Relaxed point defects in U2RhGa8 (P4/mmm)

Each is one defect in a periodic cell, named by the atoms that it adds and removes. Nearby atoms may have rearranged, and its site needn't be the most stable one. Unless it was free, the lattice is the bulk crystal's, which may come from another functional.

One interstitial H atom (Ga16HRh2U4), relaxed in r2SCAN with the lattice free:
23
Lattice="4.2756 -4.2892 -0.0056 4.2756 4.2892 0.0056 0 0.0143 11.1827" pbc="T T T"
Rh 4.278 -0.021 0.014
Rh 4.272 4.269 0.02
Ga 4.286 -2.167 1.361
Ga 2.137 -0.014 1.381
Ga 6.413 -0.038 1.362
Ga 4.263 2.123 1.367
Ga 6.413 2.114 3.347
Ga 2.137 2.112 3.444
U 4.292 -0.02 3.459
U 4.258 4.269 3.465
Ga 2.137 -0.26 5.454
Ga 4.243 -2.154 5.589
Ga 6.413 -0.066 5.629
Ga 4.307 2.135 5.594
H 2.137 0.625 7.038
U 0.072 0.003 7.726
U 4.202 0.003 7.726
Ga 6.413 2.071 7.824
Ga 6.413 -1.992 7.938
Ga 4.271 -2.147 9.836
Ga 6.413 0.052 9.839
Ga 4.278 2.142 9.842
Ga 2.137 -0.039 9.879
